Relaxed structures from a DFT study of these cases:
- Au (Fm-3m)
- pseudomorphic Au on Pt(110)

They can include metastable forms and reference structures, such as a clean host or a free molecule. Learned potentials proposed many of the starting structures, and made any amorphous part.

Whole layers (AuPt11), relaxed in r2SCAN+rVV10 with the first 3 atoms held:
12
Lattice="2.7759 0 0 0 3.9257 0 0 0 35.9" pbc="T T F"
Pt 0 0 2
Pt 1.388 1.963 3.388
Pt 0 0 4.776
Pt 1.391 1.963 6.176
Pt 0.004 0 7.546
Pt 1.393 1.963 8.947
Pt 0.007 0 10.317
Pt 1.397 1.963 11.71
Pt 0.01 0 13.104
Pt 1.399 1.963 14.492
Pt 0.012 0 15.924
Au 1.4 1.963 17.338

Whole layers (AuPt11), relaxed in PBEsol with the first 3 atoms held:
12
Lattice="2.7707 0 0 0 3.9184 0 0 0 35.8332" pbc="T T F"
Pt 0 0 1.996
Pt 1.385 1.959 3.382
Pt 0 0 4.767
Pt 1.386 1.959 6.161
Pt 0.001 0 7.531
Pt 1.387 1.959 8.926
Pt 0.002 0 10.295
Pt 1.388 1.959 11.684
Pt 0.003 0 13.075
Pt 1.389 1.959 14.457
Pt 0.004 0 15.885
Au 1.389 1.959 17.281

Whole layers (AuPt11), relaxed in rev-vdW-DF2 with the first 3 atoms held:
12
Lattice="2.7964 0 0 0 3.9547 0 0 0 36.1653" pbc="T T F"
Pt 0 0 2.015
Pt 1.398 1.977 3.413
Pt 0 0 4.811
Pt 1.399 1.977 6.22
Pt 0.001 0 7.601
Pt 1.4 1.977 9.01
Pt 0.002 0 10.392
Pt 1.4 1.977 11.794
Pt 0.002 0 13.197
Pt 1.401 1.978 14.596
Pt 0.003 0 16.031
Au 1.402 1.978 17.465

Whole layers (AuPt11), relaxed in RPBE with the first 3 atoms held:
12
Lattice="2.8235 0 0 0 3.993 0 0 0 36.5153" pbc="T T F"
Pt 0 0 2.034
Pt 1.412 1.997 3.446
Pt 0 0 4.858
Pt 1.416 1.997 6.282
Pt 0.008 0 7.675
Pt 1.423 1.997 9.099
Pt 0.014 0 10.492
Pt 1.428 1.997 11.909
Pt 0.019 0 13.325
Pt 1.432 1.997 14.74
Pt 0.021 0 16.186
Au 1.434 1.997 17.65

Whole layers (Au2Pt11), relaxed in PBEsol with the first 3 atoms held:
13
Lattice="2.7707 0 0 0 3.9184 0 0 0 35.8332" pbc="T T F"
Pt 0 0 1.996
Pt 1.385 1.959 3.382
Pt 0 0 4.767
Pt 1.386 1.959 6.159
Pt 0.002 0 7.537
Pt 1.388 1.959 8.922
Pt 0.004 0 10.302
Pt 1.39 1.959 11.688
Pt 0.005 0 13.072
Pt 1.391 1.959 14.47
Pt 0.006 0 15.838
Au 1.391 1.959 17.369
Au 0.006 0 18.783

Whole layers (Au2Pt11), relaxed in rev-vdW-DF2 with the first 3 atoms held:
13
Lattice="2.7964 0 0 0 3.9547 0 0 0 36.1653" pbc="T T F"
Pt 0 0 2.015
Pt 1.398 1.977 3.413
Pt 0 0 4.811
Pt 1.398 1.977 6.219
Pt 0 0 7.608
Pt 1.398 1.977 9.007
Pt 2.796 0 10.399
Pt 1.398 1.977 11.798
Pt 2.796 0 13.195
Pt 1.398 1.977 14.607
Pt 2.796 0 15.99
Au 1.398 1.977 17.538
Au 2.796 0 18.998

Whole layers (Au2Pt11), relaxed in RPBE with the first 3 atoms held:
13
Lattice="2.8235 0 0 0 3.993 0 0 0 36.5153" pbc="T T F"
Pt 0 0 2.034
Pt 1.412 1.997 3.446
Pt 0 0 4.858
Pt 1.41 1.997 6.281
Pt 2.819 0 7.682
Pt 1.405 1.997 9.096
Pt 2.816 0 10.502
Pt 1.403 1.997 11.913
Pt 2.814 0 13.326
Pt 1.401 1.997 14.752
Pt 2.811 0 16.149
Au 1.398 1.997 17.727
Au 2.809 0 19.224

Whole layers (Au2Pt11, net moment 1.8 μB), relaxed in r2SCAN+rVV10 with the first 3 atoms held:
13
Lattice="2.7759 0 0 0 3.9257 0 0 0 35.9" pbc="T T F"
Pt 0 0 2
Pt 1.388 1.963 3.388
Pt 0 0 4.776
Pt 1.386 1.963 6.175
Pt 2.773 0 7.554
Pt 1.386 1.963 8.944
Pt 0 0 10.327
Pt 1.389 1.963 11.716
Pt 2.775 0 13.104
Pt 1.385 1.963 14.507
Pt 2.771 0 15.881
Au 1.382 1.963 17.423
Au 2.77 0 18.863

Whole layers (Au3Pt11, net moment 1.5 μB), relaxed in r2SCAN+rVV10 with the first 3 atoms held:
14
Lattice="2.7759 0 0 0 3.9257 0 0 0 35.9" pbc="T T F"
Pt 0 0 2
Pt 1.388 1.963 3.388
Pt 0 0 4.776
Pt 1.389 1.963 6.178
Pt 0.001 0 7.549
Pt 1.39 1.963 8.95
Pt 0.003 0 10.325
Pt 1.391 1.963 11.716
Pt 0.004 0 13.112
Pt 1.392 1.963 14.503
Pt 0.005 0 15.898
Au 1.393 1.963 17.382
Au 0.006 0 18.963
Au 1.394 1.963 20.426

Whole layers (Au3Pt11), relaxed in PBEsol with the first 3 atoms held:
14
Lattice="2.7707 0 0 0 3.9184 0 0 0 35.8332" pbc="T T F"
Pt 0 0 1.996
Pt 1.385 1.959 3.382
Pt 0 0 4.767
Pt 1.386 1.959 6.161
Pt 0 0 7.532
Pt 1.386 1.959 8.927
Pt 0.001 0 10.299
Pt 1.386 1.959 11.687
Pt 0.001 0 13.079
Pt 1.386 1.959 14.465
Pt 0.001 0 15.856
Au 1.387 1.959 17.33
Au 0.002 0 18.896
Au 1.387 1.959 20.33

Whole layers (Au3Pt11), relaxed in rev-vdW-DF2 with the first 3 atoms held:
14
Lattice="2.7964 0 0 0 3.9547 0 0 0 36.1653" pbc="T T F"
Pt 0 0 2.015
Pt 1.398 1.977 3.413
Pt 0 0 4.811
Pt 1.399 1.977 6.221
Pt 0.001 0 7.603
Pt 1.399 1.977 9.011
Pt 0.001 0 10.396
Pt 1.4 1.977 11.797
Pt 0.002 0 13.203
Pt 1.4 1.977 14.603
Pt 0.002 0 16.007
Au 1.4 1.977 17.503
Au 0.002 0 19.092
Au 1.4 1.977 20.574

Whole layers (Au3Pt11), relaxed in RPBE with the first 3 atoms held:
14
Lattice="2.8235 0 0 0 3.993 0 0 0 36.5153" pbc="T T F"
Pt 0 0 2.034
Pt 1.412 1.997 3.446
Pt 0 0 4.858
Pt 1.412 1.997 6.283
Pt 2.823 0 7.676
Pt 1.411 1.997 9.1
Pt 2.823 0 10.497
Pt 1.411 1.997 11.912
Pt 2.822 0 13.331
Pt 1.41 1.997 14.746
Pt 2.822 0 16.161
Au 1.41 1.997 17.686
Au 2.822 0 19.322
Au 1.41 1.997 20.843

Whole layers (Au3Pt11, net moment 2.2 μB), relaxed in r2SCAN+rVV10 with the first 3 atoms held:
14
Lattice="2.7759 0 0 0 3.9257 0 0 0 35.9" pbc="T T F"
Pt 0 0 2
Pt 1.388 1.963 3.388
Pt 0 0 4.776
Pt 1.388 1.962 6.177
Pt 0 3.925 7.551
Pt 1.388 1.961 8.947
Pt 0 3.924 10.326
Pt 1.388 1.961 11.713
Pt 0 3.923 13.109
Pt 1.388 1.96 14.501
Pt 0 3.922 15.9
Au 1.388 1.959 17.372
Au 1.388 3.922 19.211
Au 1.388 1.959 21.028

Whole layers (Au3Pt11, net moment 1.7 μB), relaxed in r2SCAN+rVV10 with the first 3 atoms held:
14
Lattice="2.7759 0 0 0 3.9257 0 0 0 35.9" pbc="T T F"
Pt 0 0 2
Pt 1.388 1.963 3.388
Pt 0 0 4.776
Pt 1.388 1.963 6.179
Pt 0 0 7.554
Pt 1.388 1.963 8.951
Pt 0 0 10.332
Pt 1.388 1.963 11.724
Pt 0 0.001 13.114
Pt 1.388 1.964 14.546
Pt 0 0.001 15.847
Au 0 1.964 17.663
Au 1.388 0.001 19.14
Au 1.388 1.964 20.997

Whole layers (Au3Pt11, net moment 1.6 μB), relaxed in r2SCAN+rVV10 with the first 3 atoms held:
14
Lattice="2.7759 0 0 0 3.9257 0 0 0 35.9" pbc="T T F"
Pt 0 0 2
Pt 1.388 1.963 3.388
Pt 0 0 4.776
Pt 1.388 1.963 6.178
Pt 0 0 7.551
Pt 1.388 1.963 8.949
Pt 0 0 10.327
Pt 1.388 1.963 11.721
Pt 0 0.001 13.108
Pt 1.388 1.964 14.545
Pt 0 0.001 15.839
Au 0 1.964 17.639
Au 0 0.001 19.497
Au 1.388 1.964 20.906

Whole layers (Au3Pt11, net moment 1.4 μB), relaxed in r2SCAN+rVV10 with the first 3 atoms held:
14
Lattice="2.7759 0 0 0 3.9257 0 0 0 35.9" pbc="T T F"
Pt 0 0 2
Pt 1.388 1.963 3.388
Pt 0 0 4.776
Pt 1.388 1.963 6.177
Pt 2.775 0 7.549
Pt 1.387 1.962 8.948
Pt 0.003 3.925 10.323
Pt 1.393 1.962 11.714
Pt 0.005 3.925 13.11
Pt 1.393 1.962 14.5
Pt 0.005 3.925 15.895
Au 1.392 1.962 17.379
Au 0.006 3.925 18.96
Au 1.394 1.962 20.423

Whole layers (AuPt11), relaxed in r2SCAN+rVV10 with the first 3 atoms held:
12
Lattice="2.7759 0 0 0 3.9257 0 0 0 35.9" pbc="T T F"
Pt 0 0 2
Pt 1.388 1.963 3.388
Pt 0 0 4.776
Pt 1.389 1.963 6.176
Pt 0.002 0 7.548
Pt 1.391 1.963 8.954
Pt 0.004 0 10.318
Pt 1.393 1.963 11.729
Pt 0.005 0 13.103
Pt 1.393 1.963 14.474
Au 0.003 0.001 16.006
Pt 1.391 1.964 17.25

Whole layers (AuPt11), relaxed in PBEsol with the first 3 atoms held:
12
Lattice="2.7707 0 0 0 3.9184 0 0 0 35.8332" pbc="T T F"
Pt 0 0 1.996
Pt 1.385 1.959 3.382
Pt 0 0 4.767
Pt 1.386 1.959 6.161
Pt 0.002 0 7.532
Pt 1.388 1.959 8.932
Pt 0.004 0 10.295
Pt 1.39 1.959 11.7
Pt 0.005 0 13.074
Pt 1.391 1.96 14.44
Au 0.005 0 15.965
Pt 1.391 1.96 17.202

Whole layers (AuPt11), relaxed in rev-vdW-DF2 with the first 3 atoms held:
12
Lattice="2.7964 0 0 0 3.9547 0 0 0 36.1653" pbc="T T F"
Pt 0 0 2.015
Pt 1.398 1.977 3.413
Pt 0 0 4.811
Pt 1.4 1.977 6.22
Pt 0.003 0 7.602
Pt 1.403 1.978 9.017
Pt 0.006 0 10.392
Pt 1.406 1.978 11.811
Pt 0.009 0 13.196
Pt 1.407 1.978 14.576
Au 0.01 0 16.117
Pt 1.408 1.978 17.378

Whole layers (AuPt11), relaxed in RPBE with the first 3 atoms held:
12
Lattice="2.8235 0 0 0 3.993 0 0 0 36.5153" pbc="T T F"
Pt 0 0 2.034
Pt 1.412 1.997 3.446
Pt 0 0 4.858
Pt 1.411 1.997 6.282
Pt 2.823 0 7.676
Pt 1.411 1.997 9.106
Pt 2.823 0 10.492
Pt 1.411 1.997 11.927
Pt 2.823 0 13.324
Pt 1.411 1.997 14.717
Au 2.822 0 16.286
Pt 1.411 1.997 17.552
